Relaxed structures from a DFT study of Hf(NEt2)4 adsorbed on Si(100)-(2×1), with one H on each dimer atom

They can include metastable forms and reference structures, such as a clean host or a free molecule. Learned potentials proposed many of the starting structures, and made any amorphous part.

A slab (C16H88HfN4Si112), relaxed in r2SCAN+rVV10 with the first 64 atoms held:
221
Lattice="15.3747 0 0 0 15.3747 0 0 0 34" pbc="T T F"
H 1.139 0 5.006
H 2.704 0 5.006
H 4.983 0 5.006
H 6.548 0 5.006
H 8.827 0 5.006
H 10.392 0 5.006
H 12.671 0 5.006
H 14.235 0 5.006
H 1.137 3.844 5
H 2.707 3.844 5
H 4.98 3.844 5
H 6.551 3.844 5
H 8.824 3.844 5
H 10.395 3.844 5
H 12.668 3.844 5
H 14.238 3.844 5
H 1.139 7.687 5.006
H 2.704 7.687 5.006
H 4.983 7.687 5.006
H 6.548 7.687 5.006
H 8.827 7.687 5.006
H 10.392 7.687 5.006
H 12.671 7.687 5.006
H 14.235 7.687 5.006
H 1.137 11.531 5
H 2.707 11.531 5
H 4.98 11.531 5
H 6.551 11.531 5
H 8.824 11.531 5
H 10.395 11.531 5
H 12.668 11.531 5
H 14.238 11.531 5
Si 0 0 5.928
Si 3.844 0 5.928
Si 7.687 0 5.928
Si 11.531 0 5.928
Si 0 3.844 5.928
Si 3.844 3.844 5.928
Si 7.687 3.844 5.928
Si 11.531 3.844 5.928
Si 0 7.687 5.928
Si 3.844 7.687 5.928
Si 7.687 7.687 5.928
Si 11.531 7.687 5.928
Si 0 11.531 5.928
Si 3.844 11.531 5.928
Si 7.687 11.531 5.928
Si 11.531 11.531 5.928
Si 0 1.922 7.287
Si 3.844 1.922 7.287
Si 7.687 1.922 7.287
Si 11.531 1.922 7.287
Si 0 5.766 7.287
Si 3.844 5.766 7.287
Si 7.687 5.766 7.287
Si 11.531 5.766 7.287
Si 0 9.609 7.287
Si 3.844 9.609 7.287
Si 7.687 9.609 7.287
Si 11.531 9.609 7.287
Si 0 13.453 7.287
Si 3.844 13.453 7.287
Si 7.687 13.453 7.287
Si 11.531 13.453 7.287
Si 1.922 1.956 8.646
Si 5.766 1.956 8.645
Si 9.609 1.955 8.644
Si 13.453 1.954 8.644
Si 1.922 5.731 8.646
Si 5.765 5.732 8.646
Si 9.609 5.732 8.644
Si 13.453 5.732 8.645
Si 1.922 9.641 8.644
Si 5.766 9.643 8.643
Si 9.609 9.642 8.643
Si 13.452 9.641 8.643
Si 1.923 13.422 8.645
Si 5.765 13.422 8.645
Si 9.609 13.42 8.643
Si 13.452 13.419 8.643
Si 1.922 0.002 9.922
Si 5.765 0.003 9.919
Si 9.607 -0.001 9.917
Si 13.451 -0.001 9.917
Si 1.922 7.686 9.919
Si 5.767 7.688 9.917
Si 9.61 7.688 9.917
Si 13.453 7.687 9.918
Si 1.922 3.843 10.091
Si 5.764 3.842 10.09
Si 9.609 3.844 10.087
Si 13.454 3.843 10.088
Si 1.922 11.531 10.083
Si 5.767 11.531 10.083
Si 9.609 11.531 10.084
Si 13.451 11.53 10.083
Si 3.845 0.009 11.239
Si 7.687 -0.001 11.235
Si -0.001 7.686 11.235
Si 3.847 7.69 11.233
Si 7.689 7.689 11.232
Si 11.531 7.688 11.234
Si 11.529 15.373 11.232
Si 15.371 15.372 11.234
Si -0.001 3.841 11.492
Si 3.844 3.84 11.497
Si 7.687 3.842 11.489
Si 11.531 3.844 11.488
Si 3.846 11.531 11.482
Si 7.688 11.532 11.486
Si 11.53 11.531 11.485
Si 15.373 11.53 11.481
Si 3.84 1.812 12.75
Si 7.686 1.81 12.73
Si 11.529 1.811 12.725
Si 15.372 1.807 12.731
Si 3.848 5.877 12.726
Si 7.689 5.876 12.725
Si 11.531 5.876 12.729
Si 15.373 5.874 12.73
Si 0 9.503 12.723
Si 3.844 9.504 12.726
Si 7.689 9.502 12.726
Si 11.53 9.502 12.726
Si 3.848 13.562 12.717
Si 7.687 13.561 12.729
Si 11.531 13.561 12.726
Si 15.373 13.556 12.723
Si 9.609 1.203 13.948
Si 13.447 1.195 13.944
Si 1.924 6.492 13.935
Si 5.771 6.49 13.944
Si 9.61 6.484 13.948
Si 13.452 6.493 13.947
Si 1.921 8.897 13.944
Si 5.767 8.897 13.945
Si 9.61 8.893 13.947
Si 13.454 8.899 13.944
Si 1.925 14.154 13.936
Si 5.763 14.165 13.949
Si 9.61 14.169 13.947
Si 13.453 14.163 13.947
Si 1.912 1.188 13.957
Si 5.769 1.197 13.958
H 9.611 1.739 15.342
H 13.431 1.724 15.338
H 9.609 5.948 15.342
H 1.928 5.964 15.325
H 5.785 5.962 15.34
H 13.441 5.975 15.346
H 1.92 9.426 15.341
H 5.767 9.431 15.34
H 9.61 9.429 15.341
H 13.455 9.432 15.339
H 1.947 13.579 15.312
H 5.759 13.623 15.341
H 9.611 13.634 15.341
H 13.449 13.626 15.34
H 1.871 1.713 15.351
H 5.797 1.721 15.356
H 4.012 4.075 15.378
H 15.26 4.603 16.284
H 3.731 2.665 16.398
C 3.638 3.752 16.353
H 2.574 4.008 16.395
H 15.356 0.749 16.636
H 12.97 3.701 16.614
H 3.116 0.163 16.675
H 15.303 2.899 16.68
H 0.685 14.529 16.921
C 15.073 3.884 17.1
H 0.132 6.679 17.119
H 5.475 4.146 17.373
H 4.367 5.512 17.363
C 0.128 15.345 17.386
C 13.596 3.935 17.477
C 4.412 4.414 17.48
H 1.839 6.523 17.557
H 14.523 14.959 17.677
C 3.147 0.185 17.78
H 13.304 4.926 17.832
H 5.276 15.183 17.752
H 4.855 1.513 17.977
C 0.827 6.608 17.959
H 2.888 14.538 18.099
C 4.568 0.49 18.228
N 0.603 4.108 18.21
N 2.174 1.117 18.316
H 13.379 3.213 18.268
H 0.757 7.539 18.526
C 0.875 0.515 18.601
N 3.909 4.024 18.786
C 0.509 5.415 18.854
Hf 2.126 3.038 19.036
H 0.235 1.27 19.09
H 6.678 3.868 19.193
H 4.659 0.381 19.312
H 14.894 5.555 19.315
H 0.985 15.077 19.339
H 1.216 5.426 19.7
H 4.921 5.624 19.699
C 4.721 4.554 19.875
C 6.046 3.822 20.081
H 5.868 2.77 20.312
H 4.14 4.501 20.801
H 6.605 4.265 20.909
H 3.614 1.941 20.998
N 1.799 2.953 21.039
H 15.343 3.894 21.199
H 1.86 0.248 21.586
C 2.824 2.178 21.728
C 0.711 3.444 21.864
C 2.336 0.871 22.345
H 0.195 2.614 22.37
H 1.643 5.316 22.427
H 3.327 2.784 22.497
H 3.172 0.315 22.776
C 1.139 4.474 22.906
H 1.613 1.048 23.143
H 0.271 4.854 23.449
H 1.824 4.046 23.641

A slab (C16H88HfN4Si112), relaxed in r2SCAN+rVV10 with the first 64 atoms held:
221
Lattice="15.3747 0 0 0 15.3747 0 0 0 34" pbc="T T F"
H 1.139 0 5.006
H 2.704 0 5.006
H 4.983 0 5.006
H 6.548 0 5.006
H 8.827 0 5.006
H 10.392 0 5.006
H 12.671 0 5.006
H 14.235 0 5.006
H 1.137 3.844 5
H 2.707 3.844 5
H 4.98 3.844 5
H 6.551 3.844 5
H 8.824 3.844 5
H 10.395 3.844 5
H 12.668 3.844 5
H 14.238 3.844 5
H 1.139 7.687 5.006
H 2.704 7.687 5.006
H 4.983 7.687 5.006
H 6.548 7.687 5.006
H 8.827 7.687 5.006
H 10.392 7.687 5.006
H 12.671 7.687 5.006
H 14.235 7.687 5.006
H 1.137 11.531 5
H 2.707 11.531 5
H 4.98 11.531 5
H 6.551 11.531 5
H 8.824 11.531 5
H 10.395 11.531 5
H 12.668 11.531 5
H 14.238 11.531 5
Si 0 0 5.928
Si 3.844 0 5.928
Si 7.687 0 5.928
Si 11.531 0 5.928
Si 0 3.844 5.928
Si 3.844 3.844 5.928
Si 7.687 3.844 5.928
Si 11.531 3.844 5.928
Si 0 7.687 5.928
Si 3.844 7.687 5.928
Si 7.687 7.687 5.928
Si 11.531 7.687 5.928
Si 0 11.531 5.928
Si 3.844 11.531 5.928
Si 7.687 11.531 5.928
Si 11.531 11.531 5.928
Si 0 1.922 7.287
Si 3.844 1.922 7.287
Si 7.687 1.922 7.287
Si 11.531 1.922 7.287
Si 0 5.766 7.287
Si 3.844 5.766 7.287
Si 7.687 5.766 7.287
Si 11.531 5.766 7.287
Si 0 9.609 7.287
Si 3.844 9.609 7.287
Si 7.687 9.609 7.287
Si 11.531 9.609 7.287
Si 0 13.453 7.287
Si 3.844 13.453 7.287
Si 7.687 13.453 7.287
Si 11.531 13.453 7.287
Si 1.923 1.956 8.645
Si 5.766 1.955 8.649
Si 9.608 1.958 8.645
Si 13.453 1.958 8.642
Si 1.923 5.731 8.646
Si 5.766 5.73 8.648
Si 9.608 5.731 8.647
Si 13.453 5.733 8.643
Si 1.922 9.64 8.642
Si 5.766 9.64 8.645
Si 9.609 9.639 8.643
Si 13.453 9.642 8.641
Si 1.922 13.421 8.642
Si 5.766 13.423 8.646
Si 9.609 13.422 8.643
Si 13.453 13.421 8.64
Si 1.923 0.001 9.917
Si 5.766 0.002 9.926
Si 9.608 0.003 9.917
Si 13.454 0.002 9.909
Si 1.923 7.686 9.918
Si 5.767 7.685 9.922
Si 9.607 7.686 9.92
Si 13.453 7.689 9.915
Si 1.926 3.843 10.092
Si 5.767 3.842 10.097
Si 9.604 3.844 10.094
Si 13.453 3.845 10.086
Si 1.919 11.53 10.079
Si 5.765 11.532 10.082
Si 9.612 11.53 10.078
Si 13.453 11.531 10.078
Si 3.84 0 11.24
Si 7.692 0.006 11.241
Si 11.535 0.002 11.225
Si 15.372 0.003 11.226
Si -0.001 7.69 11.231
Si 3.844 7.685 11.236
Si 7.687 7.683 11.242
Si 11.533 7.69 11.231
Si 0 3.845 11.487
Si 3.846 3.839 11.502
Si 7.685 3.841 11.509
Si 11.531 3.845 11.488
Si 3.839 11.53 11.477
Si 7.692 11.53 11.475
Si 11.534 11.532 11.478
Si 15.373 11.532 11.479
Si 3.845 1.805 12.746
Si 11.533 1.81 12.722
Si 15.372 1.811 12.723
Si 3.845 5.877 12.739
Si 11.533 5.879 12.725
Si 15.373 5.878 12.724
Si 3.841 9.506 12.719
Si 7.689 9.507 12.721
Si 11.534 9.505 12.722
Si 15.373 9.504 12.722
Si 3.835 13.553 12.723
Si 7.698 13.554 12.715
Si 11.537 13.562 12.713
Si 15.37 13.563 12.714
Si 7.684 1.807 12.755
Si 7.686 5.877 12.75
Si 1.912 1.197 13.95
Si 13.453 1.202 13.944
Si 1.917 6.497 13.941
Si 9.619 6.499 13.948
Si 13.454 6.488 13.946
Si 1.921 8.902 13.941
Si 5.764 8.915 13.94
Si 9.612 8.905 13.941
Si 13.453 8.896 13.944
Si 5.77 14.138 13.926
Si 1.911 14.163 13.942
Si 9.62 14.162 13.937
Si 13.453 14.169 13.94
Si 5.76 1.168 13.965
Si 9.622 1.194 13.951
Si 5.762 6.51 13.957
H 1.886 1.732 15.343
H 9.665 1.716 15.348
H 13.453 1.736 15.339
H 1.902 5.979 15.339
H 9.65 5.988 15.349
H 13.454 5.953 15.34
H 1.921 9.437 15.335
H 9.613 9.443 15.335
H 13.453 9.433 15.337
H 5.763 9.454 15.333
H 1.879 13.612 15.329
H 5.788 13.564 15.302
H 9.648 13.614 15.324
H 13.454 13.629 15.332
H 5.758 1.652 15.376
H 5.747 6.015 15.365
H 6.962 3.859 15.503
H 4.601 3.864 15.916
H 7.909 2.759 16.515
C 7.486 3.764 16.458
H 8.305 4.488 16.465
H 3.724 2.514 16.616
H 3.379 15.169 16.586
H 7.109 0.028 16.65
H 3.963 12.737 16.803
C 4.28 3.421 16.874
H 7.931 13.053 16.868
H 2.468 4.616 16.989
H 5.057 14.894 16.989
H 8.785 15.368 17.128
C 4.04 14.818 17.398
C 7.771 15.135 17.487
H 1.333 0.015 17.555
C 6.541 3.988 17.631
C 3.346 4.386 17.597
H 6.16 5.021 17.619
N 5.431 3.043 17.676
C 3.741 13.349 17.68
H 3.848 5.329 17.83
C 7.661 13.636 17.753
H 1.67 1.707 17.934
H 2.69 13.196 17.93
H 6.64 13.375 18.037
H 10.017 1.474 18.128
C 1.498 0.721 18.372
H 3.009 3.942 18.537
H 4.344 12.989 18.517
N 3.959 0.318 18.557
N 7.439 0.581 18.644
H 7.12 3.906 18.563
H 8.323 13.334 18.567
Hf 5.6 1.462 18.942
H 0.581 0.761 18.963
H 9.164 2.737 19.015
C 9.605 1.742 19.104
C 2.678 0.309 19.248
C 8.557 0.732 19.569
H 2.472 14.695 19.685
H 9.045 15.137 19.747
H 10.436 1.797 19.812
H 2.754 1.005 20.09
H 5.291 4.267 20.412
H 8.171 1.056 20.542
N 5.533 2.259 20.802
H 5.771 0.253 21.302
C 5.475 3.628 21.28
H 7.616 3.946 21.342
C 5.694 1.227 21.818
H 4.615 3.774 21.951
C 6.746 4.091 21.988
H 6.681 5.15 22.244
H 3.596 1.02 22.325
H 6.647 1.337 22.357
C 4.556 1.144 22.831
H 6.919 3.539 22.914
H 4.503 2.047 23.44
H 4.704 0.299 23.505

A slab (C16H88HfN4Si112), relaxed in r2SCAN+rVV10 with the first 64 atoms held:
221
Lattice="15.3747 0 0 0 15.3747 0 0 0 34" pbc="T T F"
H 1.139 0 5.006
H 2.704 0 5.006
H 4.983 0 5.006
H 6.548 0 5.006
H 8.827 0 5.006
H 10.392 0 5.006
H 12.671 0 5.006
H 14.235 0 5.006
H 1.137 3.844 5
H 2.707 3.844 5
H 4.98 3.844 5
H 6.551 3.844 5
H 8.824 3.844 5
H 10.395 3.844 5
H 12.668 3.844 5
H 14.238 3.844 5
H 1.139 7.687 5.006
H 2.704 7.687 5.006
H 4.983 7.687 5.006
H 6.548 7.687 5.006
H 8.827 7.687 5.006
H 10.392 7.687 5.006
H 12.671 7.687 5.006
H 14.235 7.687 5.006
H 1.137 11.531 5
H 2.707 11.531 5
H 4.98 11.531 5
H 6.551 11.531 5
H 8.824 11.531 5
H 10.395 11.531 5
H 12.668 11.531 5
H 14.238 11.531 5
Si 0 0 5.928
Si 3.844 0 5.928
Si 7.687 0 5.928
Si 11.531 0 5.928
Si 0 3.844 5.928
Si 3.844 3.844 5.928
Si 7.687 3.844 5.928
Si 11.531 3.844 5.928
Si 0 7.687 5.928
Si 3.844 7.687 5.928
Si 7.687 7.687 5.928
Si 11.531 7.687 5.928
Si 0 11.531 5.928
Si 3.844 11.531 5.928
Si 7.687 11.531 5.928
Si 11.531 11.531 5.928
Si 0 1.922 7.287
Si 3.844 1.922 7.287
Si 7.687 1.922 7.287
Si 11.531 1.922 7.287
Si 0 5.766 7.287
Si 3.844 5.766 7.287
Si 7.687 5.766 7.287
Si 11.531 5.766 7.287
Si 0 9.609 7.287
Si 3.844 9.609 7.287
Si 7.687 9.609 7.287
Si 11.531 9.609 7.287
Si 0 13.453 7.287
Si 3.844 13.453 7.287
Si 7.687 13.453 7.287
Si 11.531 13.453 7.287
Si 1.923 1.955 8.643
Si 5.766 1.957 8.646
Si 9.61 1.958 8.648
Si 13.451 1.957 8.647
Si 1.922 5.729 8.641
Si 5.766 5.731 8.645
Si 9.61 5.732 8.649
Si 13.451 5.731 8.647
Si 1.923 9.641 8.64
Si 5.765 9.641 8.642
Si 9.61 9.638 8.646
Si 13.452 9.638 8.644
Si 1.922 13.419 8.64
Si 5.765 13.422 8.642
Si 9.61 13.422 8.645
Si 13.452 13.421 8.643
Si 5.767 0.001 9.918
Si 9.611 0.003 9.922
Si 13.451 0.001 9.92
Si 1.923 7.684 9.909
Si 5.766 7.686 9.917
Si 9.611 7.685 9.927
Si 13.448 7.684 9.922
Si 1.923 15.372 9.913
Si 1.923 3.842 10.086
Si 5.769 3.845 10.092
Si 9.612 3.845 10.098
Si 13.447 3.844 10.096
Si 1.923 11.531 10.076
Si 5.763 11.532 10.078
Si 9.609 11.53 10.081
Si 13.454 11.53 10.079
Si 7.688 0.002 11.235
Si 11.532 0.004 11.242
Si 0.003 7.687 11.224
Si 3.841 7.681 11.226
Si 7.684 7.689 11.238
Si 0.003 15.37 11.228
Si 3.843 15.372 11.23
Si 11.531 7.68 11.25
Si 0.001 3.841 11.486
Si 3.845 3.845 11.49
Si 7.69 3.849 11.501
Si 11.529 3.846 11.514
Si 0.004 11.528 11.476
Si 3.841 11.531 11.477
Si 7.683 11.532 11.476
Si 11.533 11.527 11.478
Si 0.005 1.806 12.722
Si 3.843 1.809 12.723
Si 7.689 1.811 12.736
Si 0.005 5.877 12.716
Si 3.846 5.877 12.732
Si 7.687 5.885 12.742
Si 0.004 9.5 12.715
Si 3.837 9.499 12.708
Si 7.68 9.51 12.722
Si 11.535 9.506 12.728
Si 0.006 13.553 12.717
Si 3.843 13.558 12.722
Si 7.684 13.556 12.719
Si 11.532 13.552 12.719
Si 11.533 1.808 12.754
Si 11.526 5.878 12.767
Si 1.924 1.198 13.945
Si 5.762 1.195 13.942
Si 13.468 1.175 13.944
Si 1.921 6.486 13.944
Si 13.472 6.493 13.95
Si 1.922 8.894 13.939
Si 5.752 8.906 13.934
Si 9.605 8.92 13.941
Si 13.462 8.9 13.943
Si 9.608 14.146 13.938
Si 13.457 14.147 13.936
Si 1.923 14.165 13.943
Si 5.765 14.163 13.942
Si 9.604 1.175 13.954
Si 5.763 6.497 13.957
Si 9.597 6.517 13.972
H 1.922 1.734 15.339
H 5.747 1.722 15.337
H 1.914 5.953 15.339
H 13.532 5.971 15.345
H 1.925 9.435 15.331
H 13.483 9.444 15.333
H 5.713 9.471 15.312
H 9.602 9.473 15.328
H 1.921 13.627 15.336
H 5.766 13.627 15.336
H 9.606 13.608 15.332
H 13.459 13.612 15.33
H 9.581 1.668 15.361
H 13.515 1.668 15.351
H 10.708 3.848 15.374
H 5.757 5.969 15.355
H 9.564 6.031 15.381
H 12.198 3.214 16.08
H 8.45 3.887 16.057
C 11.359 3.892 16.25
H 11.745 4.91 16.337
H 11.844 7.522 16.497
H 7.72 8.289 16.691
C 8.256 4.094 17.124
H 7.608 4.978 17.139
H 11.349 9.919 17.064
H 6.565 2.738 17.213
H 10.272 7.731 17.242
H 7.186 9.868 17.293
H 10.261 2.484 17.474
C 10.606 3.526 17.522
C 11.357 7.782 17.456
C 7.261 8.806 17.539
H 8.093 1.992 17.678
C 7.509 2.912 17.736
H 6.245 8.421 17.652
N 9.49 4.419 17.816
H 13.673 6.808 17.846
C 11.716 9.221 17.82
H 12.798 9.345 17.888
H 11.315 3.554 18.361
N 11.681 6.8 18.478
H 9.069 9.072 18.66
H 7.29 3.105 18.789
H 13.295 4.575 18.829
C 13.095 6.726 18.782
C 8.095 8.594 18.798
H 11.286 9.493 18.787
H 6.309 6.554 18.892
Hf 9.924 5.949 19.084
N 8.315 7.198 19.12
H 13.415 7.578 19.405
C 13.466 5.432 19.485
H 7.385 5.406 19.642
C 7.141 6.48 19.609
H 7.624 9.125 19.638
H 14.52 5.436 19.77
H 9.977 3.09 20.187
H 12.864 5.289 20.385
N 10.146 5.035 20.909
C 6.67 6.898 20.998
H 6.366 7.946 21.023
C 9.975 3.608 21.149
H 7.817 3.615 21.343
H 5.812 6.299 21.31
H 11.644 7.333 21.263
H 9.922 7.743 21.358
H 10.836 3.223 21.72
H 7.472 6.756 21.725
C 8.688 3.244 21.889
C 10.744 7.235 21.875
H 8.594 2.16 21.985
C 10.405 5.774 22.134
H 11.243 5.302 22.675
H 9.545 5.732 22.819
H 10.913 7.763 22.814
H 8.661 3.668 22.894

A slab (C16H88HfN4Si112), relaxed in r2SCAN+rVV10 with the first 64 atoms held:
221
Lattice="15.3747 0 0 0 15.3747 0 0 0 34" pbc="T T F"
H 1.139 0 5.006
H 2.704 0 5.006
H 4.983 0 5.006
H 6.548 0 5.006
H 8.827 0 5.006
H 10.392 0 5.006
H 12.671 0 5.006
H 14.235 0 5.006
H 1.137 3.844 5
H 2.707 3.844 5
H 4.98 3.844 5
H 6.551 3.844 5
H 8.824 3.844 5
H 10.395 3.844 5
H 12.668 3.844 5
H 14.238 3.844 5
H 1.139 7.687 5.006
H 2.704 7.687 5.006
H 4.983 7.687 5.006
H 6.548 7.687 5.006
H 8.827 7.687 5.006
H 10.392 7.687 5.006
H 12.671 7.687 5.006
H 14.235 7.687 5.006
H 1.137 11.531 5
H 2.707 11.531 5
H 4.98 11.531 5
H 6.551 11.531 5
H 8.824 11.531 5
H 10.395 11.531 5
H 12.668 11.531 5
H 14.238 11.531 5
Si 0 0 5.928
Si 3.844 0 5.928
Si 7.687 0 5.928
Si 11.531 0 5.928
Si 0 3.844 5.928
Si 3.844 3.844 5.928
Si 7.687 3.844 5.928
Si 11.531 3.844 5.928
Si 0 7.687 5.928
Si 3.844 7.687 5.928
Si 7.687 7.687 5.928
Si 11.531 7.687 5.928
Si 0 11.531 5.928
Si 3.844 11.531 5.928
Si 7.687 11.531 5.928
Si 11.531 11.531 5.928
Si 0 1.922 7.287
Si 3.844 1.922 7.287
Si 7.687 1.922 7.287
Si 11.531 1.922 7.287
Si 0 5.766 7.287
Si 3.844 5.766 7.287
Si 7.687 5.766 7.287
Si 11.531 5.766 7.287
Si 0 9.609 7.287
Si 3.844 9.609 7.287
Si 7.687 9.609 7.287
Si 11.531 9.609 7.287
Si 0 13.453 7.287
Si 3.844 13.453 7.287
Si 7.687 13.453 7.287
Si 11.531 13.453 7.287
Si 1.923 1.956 8.644
Si 5.766 1.955 8.647
Si 9.608 1.956 8.645
Si 13.453 1.958 8.642
Si 1.922 5.731 8.645
Si 5.766 5.731 8.647
Si 9.608 5.731 8.646
Si 13.453 5.733 8.644
Si 1.922 9.641 8.642
Si 5.766 9.64 8.645
Si 9.609 9.641 8.643
Si 13.453 9.641 8.642
Si 1.921 13.422 8.643
Si 5.766 13.422 8.646
Si 9.609 13.422 8.643
Si 13.453 13.42 8.642
Si 1.923 0.002 9.917
Si 5.767 0.001 9.923
Si 9.607 0.002 9.919
Si 13.454 0.003 9.911
Si 1.922 7.687 9.918
Si 5.765 7.686 9.921
Si 9.608 7.687 9.918
Si 13.451 7.688 9.917
Si 1.925 3.843 10.09
Si 5.766 3.842 10.093
Si 9.605 3.843 10.091
Si 13.453 3.844 10.087
Si 1.92 11.531 10.079
Si 5.766 11.531 10.084
Si 9.611 11.531 10.081
Si 13.453 11.529 10.081
Si -0.002 0.006 11.228
Si 3.843 0.002 11.236
Si 7.689 0.002 11.243
Si 11.534 0 11.226
Si -0.001 7.689 11.232
Si 3.841 7.686 11.236
Si 7.688 7.686 11.237
Si 11.53 7.687 11.234
Si 0.001 3.842 11.489
Si 3.845 3.84 11.498
Si 7.685 3.84 11.501
Si 11.531 3.844 11.488
Si -0.002 11.53 11.48
Si 3.84 11.531 11.478
Si 7.691 11.533 11.481
Si 11.533 11.529 11.482
Si 0.003 1.811 12.732
Si 3.848 1.808 12.74
Si 7.683 1.808 12.749
Si 11.534 1.809 12.721
Si 3.842 5.875 12.736
Si 7.687 5.876 12.737
Si 11.53 5.875 12.729
Si 15.372 5.876 12.723
Si -0.001 9.502 12.726
Si 3.839 9.506 12.722
Si 7.691 9.506 12.722
Si 11.531 9.501 12.726
Si 3.842 13.557 12.719
Si 7.691 13.557 12.728
Si 11.536 13.561 12.716
Si 15.371 13.564 12.711
Si 9.619 1.195 13.946
Si 13.453 1.201 13.946
Si 1.915 6.487 13.945
Si 5.764 6.51 13.942
Si 13.452 6.485 13.946
Si 1.921 8.896 13.946
Si 5.765 8.914 13.937
Si 9.609 8.897 13.947
Si 13.452 8.893 13.946
Si 1.916 14.162 13.93
Si 5.763 14.154 13.941
Si 9.618 14.159 13.943
Si 13.454 14.167 13.941
Si 1.923 1.196 13.954
Si 5.76 1.183 13.967
Si 9.611 6.488 13.952
H 9.65 1.739 15.335
H 13.448 1.733 15.342
H 13.455 5.95 15.34
H 1.895 5.95 15.339
H 5.759 6.018 15.347
H 9.62 5.959 15.348
H 1.921 9.431 15.341
H 5.765 9.446 15.333
H 9.609 9.435 15.34
H 13.453 9.429 15.34
H 1.886 13.601 15.309
H 5.758 13.606 15.327
H 9.645 13.602 15.328
H 13.456 13.627 15.333
H 1.919 1.722 15.353
H 5.75 1.675 15.377
H 5.148 3.877 15.983
H 7.792 3.083 16.196
H 7.238 4.745 16.407
H 7.725 14.6 16.462
H 3.793 3.07 16.735
H 7.57 0.942 16.77
C 7.688 3.893 16.922
H 4.016 13.912 16.928
C 4.688 3.661 16.961
H 3.588 5.525 16.958
H 9.88 0.216 17.19
H 8.686 4.194 17.246
H 1.814 15.124 17.212
C 7.732 15.355 17.265
H 5.92 12.55 17.449
H 2.702 12.816 17.384
H 7.682 12.594 17.534
C 4.274 4.979 17.609
C 3.309 13.657 17.721
N 5.57 2.843 17.772
H 5.134 5.625 17.796
H 1.886 2.136 17.92
C 9.107 15.357 17.925
C 6.849 3.456 18.119
C 6.768 12.628 18.13
C 2.441 14.845 18.077
N 6.621 15.141 18.178
H 9.354 14.387 18.361
N 3.227 0.611 18.497
H 3.773 4.804 18.564
H 3.881 13.327 18.591
H 9.156 0.733 18.719
H 7.425 2.722 18.702
Hf 5.197 1.099 18.765
C 2.41 1.774 18.822
H 6.714 4.315 18.795
H 6.768 11.755 18.785
H 1.742 14.543 18.87
C 6.696 13.909 18.956
H 3.081 2.601 19.112
H 0.564 0.929 19.607
H 5.809 13.865 19.607
H 7.553 13.932 19.647
C 1.386 1.566 19.936
H 0.958 2.523 20.242
H 7.562 0.806 20.578
N 5.596 1.475 20.745
H 5.038 4.188 20.656
H 1.848 1.097 20.807
H 3.7 2.184 21.258
C 6.875 1.142 21.361
C 4.732 2.27 21.609
C 5.109 3.752 21.655
H 7.34 2.037 21.803
H 6.131 3.894 22.01
H 6.376 14.508 21.997
H 4.444 4.304 22.323
C 6.786 0.05 22.426
H 4.725 1.864 22.63
H 7.775 15.203 22.834
H 6.145 0.346 23.258

The free adsorbate (C16H40HfN4), relaxed in r2SCAN+rVV10:
61
C16H40HfN4
Hf -0.047 -0.02 -0.022
C -2.207 2.924 -1.737
C -1.214 1.9 -2.282
N -0.187 1.532 -1.323
C 0.922 2.476 -1.216
C 1.926 2.393 -2.362
H -2.72 2.519 -0.862
H -1.704 3.845 -1.434
H -2.956 3.185 -2.488
H -1.759 0.994 -2.564
H -0.762 2.288 -3.206
H 0.546 3.506 -1.12
H 1.46 2.281 -0.274
H 2.378 1.401 -2.389
H 1.445 2.575 -3.325
H 2.72 3.134 -2.24
C 1.103 2.508 3.151
C -0.14 2.093 2.369
N -0.092 0.734 1.861
C -0.011 -0.323 2.861
C -1.18 -0.371 3.841
H 1.041 3.559 3.439
H 2.001 2.369 2.543
H 1.222 1.922 4.065
H -1.028 2.246 3
H -0.265 2.759 1.51
H 0.931 -0.269 3.427
H 0.032 -1.289 2.327
H -2.129 -0.435 3.308
H -1.203 0.518 4.473
H -1.092 -1.239 4.497
C -4.113 -0.794 -0.561
C -2.908 -1.056 0.339
N -1.65 -1.23 -0.377
C -1.605 -2.374 -1.275
C -1.673 -3.727 -0.573
H -3.922 0.058 -1.217
H -4.35 -1.657 -1.185
H -4.996 -0.574 0.043
H -3.124 -1.92 0.986
H -2.786 -0.201 1.014
H -0.669 -2.321 -1.842
H -2.406 -2.314 -2.027
H -2.626 -3.869 -0.061
H -1.561 -4.541 -1.292
H -0.875 -3.808 0.169
C 2.192 -2.957 -1.805
C 2.031 -1.442 -1.696
N 1.74 -0.967 -0.352
C 2.841 -1.089 0.59
C 4.004 -0.137 0.312
H 3.059 -3.307 -1.244
H 2.333 -3.256 -2.846
H 1.311 -3.468 -1.412
H 2.93 -0.958 -2.107
H 1.212 -1.123 -2.357
H 3.219 -2.121 0.622
H 2.456 -0.882 1.594
H 4.783 -0.246 1.07
H 3.656 0.898 0.321
H 4.462 -0.329 -0.659
